Relaxed crystal structures

SrCu2FeO4 (P42/mmc), relaxed in r2SCAN+U:
{"group": "P4_2/mmc", "cell": {"a": 5.739, "c": 5.689}, "sites": [["Sr", "2c", 0, 0.5, 0], ["Fe", "2e", 0, 0, 0.25], ["Cu", "4k", 0.2543, 0.5, 0.5], ["O", "8n", 0.2482, 0.2482, 0.25]]}

Sr2FeMoO6 (P21/c), relaxed in r2SCAN+U:
{"group": "P2_1/n", "cell": {"a": 5.614, "b": 5.589, "c": 7.973, "beta": 90.3}, "sites": [["Sr", "4e", 0.9981, 0.0205, 0.2496], ["Fe", "2c", 0, 0.5, 0], ["Mo", "2b", 0.5, 0, 0], ["O", "4e", 0.0498, 0.4941, 0.2619], ["O", "4e", 0.7097, 0.2659, 0.0259], ["O", "4e", 0.2313, 0.216, 0.9738]]}

Sr3Fe3W2O12 (C2), relaxed in r2SCAN+U:
{"group": "C2", "cell": {"a": 7.975, "b": 7.65, "c": 8.083, "beta": 90.13}, "sites": [["Sr", "2a", 0, 0, 0], ["Sr", "2a", 0, 0.4971, 0], ["Sr", "2b", 0, 0.5281, 0.5], ["Fe", "2b", 0, 0.0305, 0.5], ["Fe", "4c", 0.2489, 0.2627, 0.7424], ["W", "4c", 0.2439, 0.2626, 0.2542], ["O", "4c", 0.0138, 0.2288, 0.2062], ["O", "4c", 0.0287, 0.8291, 0.679], ["O", "4c", 0.1849, 0.2272, 0.4852], ["O", "4c", 0.1961, 0.5086, 0.2503], ["O", "4c", 0.2014, 0.519, 0.7525], ["O", "4c", 0.2063, 0.7637, 0.9781]]}

Sr2FeTeO6 (P21/c), relaxed in r2SCAN+U:
{"group": "P2_1/n", "cell": {"a": 5.731, "b": 5.711, "c": 7.84, "beta": 90.15}, "sites": [["Sr", "4e", 0.9976, 0.0231, 0.2497], ["Fe", "2c", 0, 0.5, 0], ["Te", "2b", 0.5, 0, 0], ["O", "4e", 0.0569, 0.4912, 0.2563], ["O", "4e", 0.7038, 0.2649, 0.0296], ["O", "4e", 0.2378, 0.2066, 0.9708]]}

Sr2MnFeO6 (Cc), relaxed in r2SCAN+U:
{"group": "Cc", "cell": {"a": 5.505, "b": 9.459, "c": 9.172, "beta": 90.62}, "sites": [["Sr", "4a", 0, 0.0088, 0], ["Sr", "4a", 0.0044, 0.3283, 0.7458], ["Mn", "4a", 0.0125, 0.346, 0.1103], ["Fe", "4a", 0.0029, 0.3269, 0.3858], ["O", "4a", 0.0221, 0.1871, 0.2337], ["O", "4a", 0.2389, 0.2758, 0.9834], ["O", "4a", 0.2449, 0.2407, 0.4943], ["O", "4a", 0.2458, 0.4214, 0.2357], ["O", "4a", 0.2818, 0.0907, 0.7544], ["O", "4a", 0.4805, 0.0183, 0.0079]]}

Sr2FeNpO6 (P21/c), relaxed in r2SCAN+U:
{"group": "P2_1/n", "cell": {"a": 5.823, "b": 5.87, "c": 8.075, "beta": 89.96}, "sites": [["Sr", "4e", 0.9939, 0.0375, 0.249], ["Fe", "2c", 0, 0.5, 0], ["Np", "2b", 0.5, 0, 0], ["O", "4e", 0.0747, 0.4823, 0.2461], ["O", "4e", 0.7039, 0.2806, 0.0391], ["O", "4e", 0.2197, 0.2047, 0.9616]]}

Sr2FeTaO6 (P21/c), relaxed in r2SCAN+U:
{"group": "P2_1/n", "cell": {"a": 5.634, "b": 5.613, "c": 7.926, "beta": 90}, "sites": [["Sr", "4e", 0.9976, 0.009, 0.2497], ["Fe", "2c", 0, 0.5, 0], ["Ta", "2b", 0.5, 0, 0], ["O", "4e", 0.049, 0.4965, 0.2525], ["O", "4e", 0.7334, 0.2617, 0.0255], ["O", "4e", 0.239, 0.2339, 0.9746]]}
